Relaxed point defects in TlKGa2S4 (C2/c)

Each is one defect in a periodic cell, named by the atoms that it adds and removes. Nearby atoms may have rearranged, and its site needn't be the most stable one. Unless it was free, the lattice is the bulk crystal's, which may come from another functional.

Ga in place of one S atom (Ga17K8S31Tl8, charge +2, atomic moments summing to 0.6 μB), loosely relaxed in r2SCAN:
64
Lattice="0 -10.4147 0 -10.4184 0 0.005 2.6064 0 -14.7823" pbc="T T T"
S -3.271 -8.458 -13.758
S -0.535 -5.974 -13.654
S 2.071 -3.366 -13.672
Tl -7.942 -9.054 -13.596
S -5.746 -0.78 -13.623
K -5.8 -5.864 -13.233
Tl -3.26 -3.179 -13.223
K -0.664 -0.499 -13.211
Ga -2.057 -7.15 -12.367
Ga -4.504 -9.734 -12.327
Ga 0.652 -4.449 -12.282
Ga -7.167 -2.006 -12.279
Ga 1.293 -6.912 -11.925
S -5.926 -8.448 -11.115
S -0.577 -8.377 -11.094
S -3.287 -5.749 -11.081
S -0.772 -3.167 -11.125
S -3.172 -0.659 -11.074
S -5.781 -3.32 -11.01
S -8.414 -0.606 -11.01
Ga -4.542 -7.178 -9.844
Ga 0.636 -1.947 -9.82
Ga -1.948 -9.72 -9.73
Ga -7.005 -4.362 -9.535
Tl -3.098 -3.096 -8.951
K -5.726 -0.5 -8.965
K -0.798 -5.88 -8.909
Tl -8.428 -8.48 -8.836
S -6.079 -6.068 -8.492
S -8.719 -3.504 -8.464
S -3.239 -8.4 -8.413
S -0.626 -0.632 -8.438
S -4.61 -1.982 -6.365
S -7.235 -9.793 -6.324
S 0.643 -7.153 -6.348
S -1.987 -4.545 -6.32
K -1.939 -9.733 -5.75
K -7.163 -4.551 -5.722
Tl -4.509 -7.074 -5.622
Tl 0.692 -1.873 -5.623
Ga -8.485 -8.435 -4.955
Ga -0.643 -5.831 -4.983
Ga -3.274 -3.224 -4.97
Ga -5.857 -0.649 -4.985
S -4.567 -9.69 -3.727
S -7.096 -7.165 -3.68
S -2.018 -7.109 -3.704
S -4.547 -4.587 -3.663
S -9.763 -4.476 -3.697
S -7.216 -1.926 -3.679
S -1.894 -1.936 -3.703
S -9.761 -9.801 -3.649
Ga -0.658 -8.409 -2.437
Ga -8.465 -5.856 -2.427
Ga -5.846 -3.217 -2.401
Ga -3.276 -0.648 -2.444
Tl -4.514 -7.172 -1.697
Tl -9.702 -2.028 -1.716
K -7.136 -9.783 -1.619
K -1.959 -4.525 -1.595
S -2.05 -9.655 -1.109
S -7.199 -4.503 -1.075
S -9.811 -7.102 -1.037
S -4.551 -1.922 -1.025

Ga in place of one S atom (Ga17K8S31Tl8, charge +4, atomic moments summing to 0.6 μB), relaxed in r2SCAN:
64
Lattice="0 -10.4147 0 -10.4184 0 0.005 2.6064 0 -14.7823" pbc="T T T"
Tl 1.311 -7.8 -13.863
S -3.214 -8.59 -13.737
S -0.646 -5.877 -13.6
S 1.617 -2.997 -13.615
S -6.053 -0.504 -13.605
K -5.649 -6.162 -13.26
Tl -3.052 -3.461 -13.253
K -0.716 -0.596 -13.215
Ga -6.909 -2.412 -12.719
Ga -7.619 -9.532 -12.359
Ga -4.353 -9.875 -12.28
Ga -1.971 -7.33 -12.292
Ga 0.669 -4.562 -12.181
S -5.695 -3.382 -11.227
S -5.883 -8.626 -11.066
S -0.544 -8.573 -11.07
S -8.416 -5.983 -11.087
S -3.279 -5.912 -11.105
S -3.199 -0.897 -11.036
S -0.779 -3.345 -10.912
Ga -7.135 -4.597 -9.882
Ga -1.955 -9.84 -9.822
Ga -4.505 -7.177 -9.699
Ga 0.402 -2.275 -9.407
K -0.841 -6.112 -8.9
K -5.718 -0.638 -8.858
Tl -3.489 -3.52 -8.755
Tl -8.515 -8.486 -8.733
S -8.126 -2.995 -8.551
S -5.85 -5.848 -8.466
S -3.292 -8.587 -8.432
S -0.453 -0.5 -8.428
S -7.032 -9.607 -6.282
S 0.765 -7.036 -6.327
S -1.875 -4.441 -6.286
S -4.481 -1.887 -6.295
K -2.028 -9.839 -5.73
Tl -4.703 -7.29 -5.662
K -7.204 -4.574 -5.743
Tl 0.531 -2.062 -5.612
Ga -0.659 -5.857 -4.957
Ga -8.453 -8.413 -4.943
Ga -3.269 -3.233 -4.908
Ga -5.851 -0.642 -4.948
S 0.663 -9.848 -3.774
S -2.027 -7.176 -3.723
S -4.599 -4.611 -3.68
S -7.244 -1.955 -3.733
S -4.593 -9.686 -3.62
S -7.139 -7.146 -3.56
S 0.57 -4.48 -3.613
S -1.917 -1.941 -3.593
Ga -0.63 -8.489 -2.525
Ga -8.504 -5.796 -2.371
Ga -5.884 -3.22 -2.416
Ga -3.321 -0.65 -2.363
Tl -4.599 -7.147 -1.805
Tl -9.741 -1.985 -1.809
K -7.184 -9.822 -1.641
K -2.071 -4.494 -1.618
S -1.875 -9.769 -1.069
S -9.755 -7.264 -1.033
S -7.276 -4.43 -1.017
S -4.627 -1.927 -0.996

Ga in place of one S atom (Ga17K8S31Tl8, charge -2, atomic moments summing to 0.4 μB), relaxed in r2SCAN:
64
Lattice="0 -10.4147 0 -10.4184 0 0.005 2.6064 0 -14.7823" pbc="T T T"
S -3.4 -8.377 -13.793
S 1.848 -3.161 -13.788
S -0.73 -5.783 -13.724
S -5.919 -0.578 -13.707
K -5.803 -5.933 -13.164
K -0.587 -0.721 -13.172
Tl -3.218 -3.302 -13.111
Tl 1.979 -8.511 -13.048
Ga -4.564 -9.729 -12.362
Ga -2.015 -7.17 -12.429
Ga 0.647 -4.521 -12.386
Ga -7.203 -1.959 -12.409
S -0.623 -8.471 -11.224
S 1.958 -5.902 -11.163
S -5.81 -3.289 -11.197
S -3.248 -5.814 -11.08
S -3.236 -0.704 -11.149
S -8.46 -0.618 -11.061
S -5.907 -8.47 -11.015
S -0.708 -3.274 -11.046
Ga -1.949 -9.735 -9.882
Ga -7.164 -4.556 -9.873
Ga -4.523 -7.176 -9.769
Ga 0.661 -1.977 -9.787
K -5.738 -0.8 -9.11
K -0.584 -5.98 -8.996
Tl -8.422 -8.52 -8.928
Tl -3.263 -3.399 -8.896
S -5.801 -5.773 -8.479
S -0.679 -0.636 -8.503
S -3.162 -8.436 -8.433
S -8.439 -3.293 -8.45
Ga -7.057 -9.584 -6.637
S 0.641 -7.078 -6.277
S -1.985 -4.584 -6.291
S -4.432 -1.998 -6.349
Tl -9.08 -1.219 -6.036
Tl -4.923 -7.509 -5.812
K -1.946 -9.865 -5.706
K -7.279 -4.632 -5.701
Ga -5.862 -0.643 -5.109
Ga -8.435 -8.466 -4.962
Ga -0.673 -5.854 -4.939
Ga -3.252 -3.281 -4.924
S -4.544 -9.762 -3.658
S -2.056 -7.17 -3.686
S -7.159 -1.999 -3.696
S 0.617 -9.749 -3.557
S -4.567 -4.643 -3.641
S 0.609 -4.477 -3.64
S -1.9 -1.989 -3.606
S -7.17 -7.138 -3.503
Ga -5.848 -3.271 -2.367
Ga -3.262 -0.684 -2.36
Ga -0.7 -8.4 -2.336
Ga -8.553 -5.824 -2.311
Tl -4.499 -7.279 -1.767
Tl -9.694 -2.012 -1.826
K -7.138 -9.853 -1.653
K -1.973 -4.596 -1.601
S -2.057 -9.687 -0.99
S -7.263 -4.444 -0.981
S -4.596 -1.945 -0.969
S -9.925 -7.038 -0.92

Ga in place of one K atom (Ga17K7S32Tl8, charge +2), loosely relaxed in r2SCAN:
64
Lattice="0 -10.4147 0 -10.4184 0 0.005 2.6064 0 -14.7823" pbc="T T T"
S 1.825 -3.275 -13.793
S -3.087 -8.685 -13.715
S -0.748 -5.849 -13.744
S -5.828 -0.667 -13.72
Ga -7.161 -5.086 -13.301
Tl 2.243 -8.752 -13.2
Tl -3.119 -3.443 -13.183
K -0.748 -0.604 -13.119
Ga -7.15 -1.961 -12.46
Ga -1.939 -7.273 -12.371
Ga 0.408 -4.546 -12.352
Ga -4.485 -9.809 -12.309
S -5.884 -3.799 -11.767
S 2.02 -5.991 -11.477
S -5.892 -8.506 -11.102
S -0.538 -8.532 -11.072
S -3.182 -5.869 -11.099
S -0.746 -3.273 -10.958
S -3.275 -0.819 -10.987
S -8.335 -0.717 -11.048
Ga -7.144 -4.723 -9.969
Ga -4.495 -7.23 -9.871
Ga -1.937 -9.816 -9.801
Ga 0.755 -2.056 -9.78
Tl -8.604 -8.672 -9.022
Tl -3.465 -3.495 -9.004
K -0.738 -5.982 -8.925
K -5.728 -0.422 -8.878
S -5.812 -5.866 -8.569
S -8.292 -3.397 -8.554
S -0.455 -0.614 -8.473
S -3.221 -8.481 -8.426
S -4.49 -1.797 -6.364
S 0.677 -7.065 -6.253
S -1.811 -4.392 -6.273
S -7.078 -9.487 -6.219
K -1.944 -9.777 -5.876
Tl -4.735 -7.273 -5.697
K -7.192 -4.576 -5.743
Tl 0.514 -2.124 -5.738
Ga -3.256 -3.139 -4.991
Ga -5.83 -0.555 -4.976
Ga -0.613 -5.782 -4.891
Ga -8.47 -8.306 -4.833
S -4.578 -4.528 -3.777
S -7.223 -1.868 -3.774
S -4.555 -9.61 -3.661
S -1.882 -1.858 -3.691
S -9.718 -9.754 -3.553
S -2.068 -7.021 -3.612
S 0.596 -4.445 -3.501
S -7.254 -7.089 -3.341
Ga -0.955 -8.649 -2.658
Ga -5.83 -3.125 -2.498
Ga -3.289 -0.609 -2.42
Ga -8.48 -5.635 -2.096
Tl -9.718 -1.917 -1.722
Tl -4.731 -7.015 -1.57
K -2.152 -4.436 -1.631
K -7 -9.892 -1.532
S -4.545 -1.89 -1.065
S -1.993 -9.716 -1.03
S -7.066 -4.285 -1.003
S -9.634 -6.504 -0.235

Ga in place of one K atom (Ga17K7S32Tl8, charge +3, atomic moments summing to 0.7 μB), loosely relaxed in r2SCAN:
64
Lattice="0 -10.4147 0 -10.4184 0 0.005 2.6064 0 -14.7823" pbc="T T T"
S 1.845 -3.315 -13.814
S -5.874 -0.626 -13.752
S -3.086 -8.697 -13.745
S -0.753 -5.864 -13.748
Ga -7.143 -5.119 -13.312
Tl 2.319 -8.8 -13.199
Tl -3.085 -3.588 -13.219
K -0.771 -0.612 -13.124
Ga -7.145 -1.979 -12.484
Ga -1.947 -7.293 -12.386
Ga 0.429 -4.57 -12.354
Ga -4.494 -9.808 -12.341
S -5.87 -3.795 -11.783
S -8.379 -6.012 -11.479
S -5.893 -8.503 -11.121
S -0.552 -8.535 -11.08
S -3.186 -5.884 -11.12
S -8.345 -0.73 -11.085
S -0.747 -3.286 -10.991
S -3.307 -0.835 -11.028
Ga -7.131 -4.716 -9.972
Ga -4.5 -7.229 -9.871
Ga -1.959 -9.842 -9.824
Ga 0.734 -2.049 -9.8
Tl -8.638 -8.702 -8.979
Tl -3.446 -3.468 -8.998
K -0.747 -5.974 -8.918
K -5.761 -0.453 -8.887
S -5.802 -5.864 -8.571
S -8.293 -3.38 -8.58
S -0.494 -0.636 -8.485
S -3.24 -8.512 -8.447
S -4.454 -1.758 -6.35
S -1.824 -4.386 -6.268
S -7.06 -9.459 -6.207
S 0.696 -7.041 -6.242
K -1.943 -9.757 -5.846
Tl -4.664 -7.22 -5.681
K -7.225 -4.593 -5.732
Tl 0.525 -2.073 -5.709
Ga -3.263 -3.133 -4.972
Ga -5.821 -0.538 -4.965
Ga -0.617 -5.774 -4.886
Ga -8.466 -8.29 -4.823
S -4.601 -4.513 -3.759
S -7.226 -1.853 -3.774
S -1.875 -1.857 -3.672
S -4.543 -9.586 -3.644
S -2.055 -7.001 -3.588
S -9.72 -9.725 -3.542
S 0.58 -4.447 -3.463
S -7.23 -7.094 -3.319
Ga -0.95 -8.617 -2.594
Ga -5.833 -3.091 -2.476
Ga -3.279 -0.594 -2.405
Ga -8.485 -5.656 -2.083
Tl -9.733 -1.898 -1.748
K -7.015 -9.888 -1.552
Tl -4.738 -7.027 -1.612
K -2.169 -4.404 -1.634
S -2.002 -9.699 -0.981
S -7.13 -4.22 -0.993
S -4.536 -1.876 -1.043
S -9.565 -6.585 -0.214

Ga in place of one K atom (Ga17K7S32Tl8, charge +1, atomic moments summing to 0.6 μB), loosely relaxed in r2SCAN:
64
Lattice="0 -10.4147 0 -10.4184 0 0.005 2.6064 0 -14.7823" pbc="T T T"
S -3.128 -8.592 -13.725
S -0.732 -5.811 -13.724
S 2.046 -3.371 -13.738
S -5.884 -0.576 -13.715
Tl 2.226 -8.605 -13.22
Tl -3.141 -3.53 -13.249
K -0.789 -0.509 -13.172
Ga -6.762 -5.016 -13.007
Ga -1.97 -7.203 -12.35
Ga 0.54 -4.565 -12.35
Ga -7.141 -1.865 -12.376
Ga -4.511 -9.74 -12.323
S -8.311 -5.92 -11.312
S -5.813 -3.447 -11.345
S -5.902 -8.454 -11.077
S -0.552 -8.446 -11.064
S -3.232 -5.812 -11.081
S -0.704 -3.23 -11.072
S -8.445 -0.622 -11.07
S -3.266 -0.746 -11.033
Ga -1.954 -9.746 -9.808
Ga -4.522 -7.176 -9.819
Ga -7.139 -4.587 -9.792
Ga 0.688 -1.982 -9.777
Tl -8.562 -8.578 -8.975
Tl -3.312 -3.324 -9.015
K -0.724 -5.899 -8.934
K -5.741 -0.454 -8.905
S -5.81 -5.826 -8.477
S -8.438 -3.326 -8.461
S -0.576 -0.613 -8.466
S -3.24 -8.458 -8.415
S -4.647 -1.991 -6.358
S -7.247 -9.761 -6.274
S 0.635 -7.151 -6.333
S -2.047 -4.588 -6.303
K -1.921 -9.729 -5.766
K -7.178 -4.564 -5.741
Tl -4.534 -7.106 -5.62
Tl 0.701 -1.875 -5.632
Ga -0.671 -5.847 -4.964
Ga -3.329 -3.235 -4.959
Ga -5.882 -0.647 -4.969
Ga -8.499 -8.405 -4.905
S -4.566 -9.691 -3.729
S -2.042 -7.133 -3.686
S 0.626 -4.473 -3.706
S -7.242 -1.916 -3.664
S -1.916 -1.94 -3.727
S -9.778 -9.771 -3.603
S -7.129 -7.131 -3.612
S -4.6 -4.599 -3.64
Ga -0.673 -8.39 -2.366
Ga -8.515 -5.826 -2.364
Ga -5.891 -3.223 -2.373
Ga -3.275 -0.649 -2.442
K -2.01 -4.537 -1.669
Tl -9.669 -2.001 -1.728
K -7.16 -9.723 -1.594
Tl -4.448 -7.315 -1.614
S -2.043 -9.692 -1.068
S -9.863 -7.035 -0.958
S -7.315 -4.416 -1.017
S -4.553 -1.934 -1.037

Ga in place of one Tl atom (Ga17K8S32Tl7, charge +2), loosely relaxed in r2SCAN:
64
Lattice="0 -10.4147 0 -10.4184 0 0.005 2.6064 0 -14.7823" pbc="T T T"
S -0.641 -5.703 -13.752
S -3.095 -8.571 -13.733
S 1.796 -3.026 -13.721
S -5.855 -0.515 -13.722
Tl 2.135 -8.499 -13.398
K -5.856 -5.779 -13.188
Tl -3.206 -3.236 -13.239
K -0.635 -0.598 -13.244
Ga -2.098 -6.931 -12.613
Ga -7.01 -2.03 -12.556
Ga -4.521 -9.691 -12.303
Ga 0.673 -4.467 -12.307
S -8.446 -5.916 -11.173
S -5.928 -8.391 -11.123
S -3.223 -5.794 -11.079
S -5.852 -3.189 -11.057
S -3.252 -0.721 -11.059
S -0.668 -8.34 -10.972
S -0.73 -3.172 -11.037
S -8.221 -0.694 -10.742
Ga 0.758 -9.661 -10.003
Ga -2.192 -9.682 -9.769
Ga -4.586 -7.142 -9.809
Ga -7.206 -4.591 -9.824
Ga 0.718 -2.196 -9.675
K -0.509 -5.792 -8.914
Tl -3.517 -3.503 -8.854
K -5.686 -0.386 -8.839
S -5.745 -5.714 -8.484
S -0.476 -0.429 -8.52
S -3.331 -8.409 -8.351
S -8.525 -3.473 -8.3
S 0.65 -7.228 -6.369
S -7.206 -9.814 -6.3
S -1.926 -4.552 -6.314
S -4.517 -1.944 -6.331
K -1.903 -9.724 -5.689
K -7.11 -4.622 -5.716
Tl -4.557 -7.147 -5.597
Tl 0.791 -1.912 -5.542
Ga -8.464 -8.461 -4.968
Ga -0.595 -5.895 -5.006
Ga -3.228 -3.247 -4.959
Ga -5.851 -0.656 -4.969
S -4.538 -9.711 -3.702
S -7.086 -7.195 -3.657
S -1.992 -7.136 -3.697
S -4.51 -4.616 -3.664
S -9.734 -4.512 -3.706
S -7.183 -1.971 -3.67
S -1.861 -1.957 -3.672
S -9.727 -9.814 -3.623
Ga -0.637 -8.433 -2.421
Ga -8.438 -5.865 -2.419
Ga -5.81 -3.26 -2.393
Ga -3.247 -0.667 -2.425
Tl -4.47 -7.199 -1.753
K -1.889 -4.549 -1.653
Tl -9.712 -1.973 -1.743
K -7.09 -9.783 -1.642
S -1.986 -9.707 -1.081
S -7.149 -4.549 -1.05
S -9.795 -7.109 -1.013
S -4.552 -1.932 -1.022

Ga in place of one Tl atom (Ga17K8S32Tl7, charge +1, atomic moments summing to 0.6 μB), loosely relaxed in r2SCAN:
64
Lattice="0 -10.4147 0 -10.4184 0 0.005 2.6064 0 -14.7823" pbc="T T T"
S -3.126 -8.521 -13.702
S -0.625 -5.767 -13.698
S 1.854 -3.084 -13.694
S -5.879 -0.528 -13.691
Tl 2.074 -8.459 -13.272
K -5.833 -5.811 -13.179
Tl -3.207 -3.272 -13.157
K -0.629 -0.642 -13.208
Ga -1.959 -7.062 -12.427
Ga -7.092 -1.939 -12.415
Ga -4.523 -9.698 -12.309
Ga 0.685 -4.492 -12.304
S -0.6 -8.489 -11.082
S -5.929 -8.412 -11.091
S -8.443 -5.921 -11.118
S -3.225 -5.803 -11.069
S -5.822 -3.211 -11.08
S -3.272 -0.74 -11.058
S -0.749 -3.237 -11.026
S 1.936 -0.596 -11.007
Ga -2.085 -9.724 -9.822
Ga -4.565 -7.153 -9.796
Ga -7.182 -4.56 -9.818
Ga 0.677 -2.071 -9.763
Ga 1.11 -9.263 -9.569
K -0.517 -5.817 -8.953
Tl -3.481 -3.47 -8.947
K -5.822 -0.483 -8.943
S -5.745 -5.72 -8.472
S -0.458 -0.418 -8.521
S -3.271 -8.444 -8.404
S -8.468 -3.307 -8.381
S 0.635 -7.227 -6.387
S -4.539 -1.95 -6.354
S -7.211 -9.825 -6.331
S -1.954 -4.569 -6.326
K -7.128 -4.591 -5.763
K -1.924 -9.751 -5.731
Tl -4.532 -7.129 -5.656
Tl 0.756 -1.911 -5.604
Ga -8.468 -8.47 -4.997
Ga -0.615 -5.897 -5.014
Ga -3.248 -3.245 -4.972
Ga -5.859 -0.663 -4.984
S -4.557 -9.708 -3.711
S -7.094 -7.19 -3.697
S -1.992 -7.15 -3.694
S -4.523 -4.621 -3.675
S -9.745 -4.518 -3.724
S -7.2 -1.965 -3.68
S -1.874 -1.963 -3.684
S -9.732 -9.82 -3.648
Ga -0.633 -8.45 -2.415
Ga -8.449 -5.877 -2.434
Ga -5.822 -3.256 -2.405
Ga -3.264 -0.669 -2.433
Tl -4.482 -7.201 -1.702
Tl -9.709 -1.986 -1.699
K -7.115 -9.768 -1.608
K -1.908 -4.551 -1.618
S -1.989 -9.726 -1.083
S -7.162 -4.55 -1.073
S -9.772 -7.133 -1.028
S -4.558 -1.939 -1.027

Tl in place of one S atom (Ga16K8S31Tl9, charge +1), relaxed in r2SCAN:
64
Lattice="0 -10.4147 0 -10.4184 0 0.005 2.6064 0 -14.7823" pbc="T T T"
Tl -7.74 -9.416 -13.914
S -3.109 -8.411 -13.717
S 1.975 -3.182 -13.69
S -5.521 -0.9 -13.674
S -0.457 -5.794 -13.401
K -5.604 -5.918 -13.289
Tl -3.206 -3.208 -13.063
K -0.607 -0.501 -13.138
Ga -4.375 -9.764 -12.373
Ga -7.085 -2.003 -12.295
Ga -1.958 -7.074 -12.231
Ga 0.886 -4.369 -12.027
Tl 1.778 -7.255 -11.913
S -5.871 -8.53 -11.24
S -8.397 -0.557 -11.067
S -3.321 -5.765 -10.965
S -5.855 -3.389 -11.035
S -0.733 -3.109 -11.048
S -3.161 -0.695 -11.035
S -0.662 -8.37 -10.878
Ga -7.603 -4.568 -10.089
Ga -4.706 -7.178 -9.82
Ga 0.64 -1.849 -9.754
Ga -2.038 -9.704 -9.636
Tl -3.209 -3.157 -9.048
K -5.861 -0.663 -9.001
K -0.69 -5.731 -8.894
Tl -8.521 -8.611 -8.725
S -6.418 -6.1 -8.741
S -3.488 -8.492 -8.362
S -8.59 -3.271 -8.435
S -0.638 -0.553 -8.353
S -4.549 -1.908 -6.356
S -7.17 -9.696 -6.278
S 0.637 -7.131 -6.32
S -1.946 -4.453 -6.314
K -7.114 -4.524 -5.875
K -1.961 -9.724 -5.738
Tl -4.679 -7.165 -5.696
Tl 0.583 -1.978 -5.692
Ga -0.675 -5.804 -4.984
Ga -5.848 -0.637 -4.98
Ga -8.501 -8.414 -4.908
Ga -3.281 -3.192 -4.947
S -4.578 -9.655 -3.716
S -2.069 -7.082 -3.741
S -4.56 -4.582 -3.68
S 0.649 -4.463 -3.714
S -7.221 -1.928 -3.724
S -1.895 -1.929 -3.654
S -9.776 -9.787 -3.625
S -7.099 -7.149 -3.641
Ga -0.685 -8.357 -2.481
Ga -8.481 -5.833 -2.429
Ga -5.841 -3.195 -2.426
Ga -3.295 -0.633 -2.44
Tl -9.582 -2.156 -1.657
K -7.076 -9.791 -1.626
Tl -4.405 -7.202 -1.605
K -2.021 -4.485 -1.51
S -2.132 -9.561 -1.142
S -7.241 -4.436 -1.097
S -9.862 -7.049 -1.039
S -4.585 -1.883 -1.026

Tl in place of one S atom (Ga16K8S31Tl9, charge +3), loosely relaxed in r2SCAN:
64
Lattice="0 -10.4147 0 -10.4184 0 0.005 2.6064 0 -14.7823" pbc="T T T"
S -3.234 -8.565 -13.739
S -6.055 -0.493 -13.682
Tl 1.563 -7.98 -13.627
S -0.652 -5.844 -13.647
S 1.588 -2.94 -13.593
K -5.624 -6.181 -13.271
Tl -3.058 -3.502 -13.308
K -0.902 -0.574 -13.331
Ga -6.869 -2.343 -12.805
Ga -1.962 -7.267 -12.37
Ga -4.505 -9.833 -12.319
Ga 0.614 -4.538 -12.232
S -5.687 -3.384 -11.307
Tl -8.414 -10.183 -11.122
S -0.561 -8.569 -11.105
S -5.929 -8.53 -11.077
S -3.238 -5.912 -11.084
S 1.945 -5.927 -11.08
S -3.259 -0.84 -11.077
S -0.801 -3.305 -10.918
Ga -7.118 -4.542 -9.944
Ga -1.997 -9.834 -9.841
Ga -4.53 -7.242 -9.784
Ga 0.383 -2.279 -9.4
K -0.852 -6.171 -8.923
Tl -3.432 -3.486 -8.898
K -5.598 -0.549 -8.836
Tl -8.08 -8.01 -8.563
S -8.088 -2.924 -8.604
S -5.848 -5.823 -8.518
S -3.257 -8.548 -8.424
S -0.494 -0.501 -8.447
S -7.157 -9.755 -6.289
S 0.692 -7.149 -6.324
S -1.901 -4.51 -6.338
S -4.539 -1.963 -6.326
K -7.136 -4.539 -5.773
K -1.972 -9.807 -5.745
Tl -4.581 -7.186 -5.63
Tl 0.653 -1.951 -5.614
Ga -0.637 -5.839 -4.969
Ga -3.256 -3.264 -4.96
Ga -5.837 -0.67 -4.953
Ga -8.459 -8.458 -4.92
S -9.763 -9.841 -3.689
S -4.565 -9.694 -3.686
S -2.021 -7.152 -3.742
S -4.557 -4.64 -3.695
S 0.644 -4.47 -3.696
S -7.23 -1.958 -3.707
S -1.889 -1.97 -3.678
S -7.102 -7.167 -3.635
Ga -0.659 -8.457 -2.474
Ga -8.485 -5.839 -2.427
Ga -5.86 -3.26 -2.437
Ga -3.278 -0.673 -2.436
Tl -9.771 -1.955 -1.772
Tl -4.534 -7.197 -1.739
K -7.156 -9.816 -1.621
K -1.987 -4.54 -1.614
S -1.961 -9.752 -1.104
S -9.805 -7.154 -1.069
S -7.231 -4.493 -1.062
S -4.572 -1.97 -1.065

Tl in place of one S atom (Ga16K8S31Tl9, charge -1), loosely relaxed in r2SCAN:
64
Lattice="0 -10.4147 0 -10.4184 0 0.005 2.6064 0 -14.7823" pbc="T T T"
S 1.654 -2.86 -13.876
S -1.175 -5.468 -13.844
S -3.227 -8.557 -13.712
S -5.664 -0.818 -13.559
Tl -7.989 -9.12 -13.4
K -5.458 -6.16 -13.342
K -0.664 -0.598 -13.138
Tl -3.367 -3.205 -13.023
Ga -1.979 -7.078 -12.463
Ga 0.508 -4.403 -12.416
Ga -7.231 -2.099 -12.367
Ga -4.426 -9.816 -12.211
Tl 2 -6.511 -11.742
S -0.514 -8.315 -11.213
S -6.063 -3.662 -11.239
S -3.256 -5.825 -11.051
S -8.385 -0.651 -11.023
S -5.778 -8.52 -10.939
S -0.811 -3.112 -10.942
S -3.107 -0.679 -10.916
Ga -1.801 -9.61 -9.762
Ga -4.471 -7.155 -9.667
Ga -7.509 -4.898 -9.686
Ga 0.678 -1.945 -9.713
Tl -3.496 -3.47 -9.118
Tl -8.395 -8.509 -9.039
K -0.629 -5.756 -8.994
K -5.93 -0.868 -9.006
S -0.393 -0.375 -8.411
S -3.013 -8.304 -8.344
S -5.691 -5.771 -8.329
S -8.433 -3.179 -8.292
S 0.704 -7.073 -6.372
S -7.141 -9.72 -6.321
S -1.927 -4.461 -6.329
S -4.501 -1.885 -6.346
K -1.99 -9.825 -5.75
Tl 0.645 -1.942 -5.753
Tl -4.599 -7.166 -5.733
K -7.162 -4.563 -5.749
Ga -8.483 -8.416 -4.986
Ga -0.64 -5.82 -5.007
Ga -3.266 -3.212 -4.955
Ga -5.846 -0.64 -4.976
S -2.02 -7.117 -3.753
S 0.642 -9.777 -3.703
S -4.596 -9.673 -3.686
S -7.125 -7.155 -3.661
S -4.56 -4.588 -3.681
S 0.619 -4.449 -3.695
S -7.235 -1.934 -3.734
S -1.92 -1.949 -3.617
Ga -0.666 -8.399 -2.457
Ga -8.508 -5.833 -2.436
Ga -5.859 -3.198 -2.425
Ga -3.325 -0.636 -2.408
K -7.159 -9.826 -1.594
Tl -4.563 -7.126 -1.609
K -1.949 -4.605 -1.567
Tl -9.814 -1.939 -1.596
S -2.058 -9.641 -1.123
S -7.23 -4.477 -1.104
S -9.832 -7.089 -1.047
S -4.647 -1.875 -1.013

Tl in place of one S atom (Ga16K8S31Tl9, charge -3), relaxed in r2SCAN:
64
Lattice="0 -10.4147 0 -10.4184 0 0.005 2.6064 0 -14.7823" pbc="T T T"
S -3.466 -8.348 -13.832
S 1.824 -3.172 -13.831
S -0.734 -5.764 -13.747
S -5.966 -0.521 -13.724
K -5.798 -5.947 -13.151
K -0.591 -0.748 -13.17
Tl -3.179 -3.329 -13.115
Tl 2.028 -8.544 -13.038
Ga -2.05 -7.159 -12.488
Ga -7.215 -1.969 -12.476
Ga -4.595 -9.698 -12.367
Ga 0.656 -4.526 -12.397
S -0.655 -8.492 -11.334
S -5.81 -3.293 -11.289
S 1.966 -5.913 -11.168
S -3.267 -0.689 -11.171
S -3.247 -5.815 -11.109
S -0.714 -3.301 -11.052
S 1.948 -0.642 -11.115
S -5.908 -8.473 -10.964
Ga -1.952 -9.724 -9.929
Ga -7.144 -4.539 -9.913
Ga -4.504 -7.169 -9.751
Ga 0.669 -2.003 -9.817
K -5.789 -0.921 -9.17
Tl -8.726 -8.718 -8.951
K -0.578 -5.974 -9.011
Tl -3.268 -3.422 -8.793
S -0.689 -0.65 -8.559
S -3.053 -8.372 -8.457
S -5.697 -5.641 -8.518
S -8.42 -3.296 -8.478
Tl -6.73 -9.269 -6.881
S 0.617 -7.047 -6.26
S -1.989 -4.59 -6.253
S -4.405 -2.009 -6.335
Tl -8.982 -1.097 -6.157
K -1.913 -9.91 -5.698
Tl -4.639 -7.231 -5.71
K -7.335 -4.632 -5.697
Ga -5.871 -0.601 -5.131
Ga -8.381 -8.445 -4.994
Ga -0.67 -5.853 -4.897
Ga -3.247 -3.273 -4.892
S -7.147 -1.985 -3.686
S -4.51 -9.747 -3.641
S -2.028 -7.173 -3.613
S -4.568 -4.602 -3.574
S 0.608 -4.474 -3.6
S -1.902 -1.984 -3.565
S -9.776 -9.713 -3.54
S -7.154 -7.095 -3.467
Ga -0.659 -8.406 -2.281
Ga -8.533 -5.809 -2.268
Ga -5.863 -3.222 -2.324
Ga -3.256 -0.654 -2.32
Tl -9.728 -1.923 -1.902
Tl -4.546 -7.251 -1.77
K -7.12 -9.852 -1.681
K -1.949 -4.612 -1.596
S -1.994 -9.721 -0.933
S -9.909 -7.021 -0.871
S -7.252 -4.424 -0.928
S -4.617 -1.888 -0.926
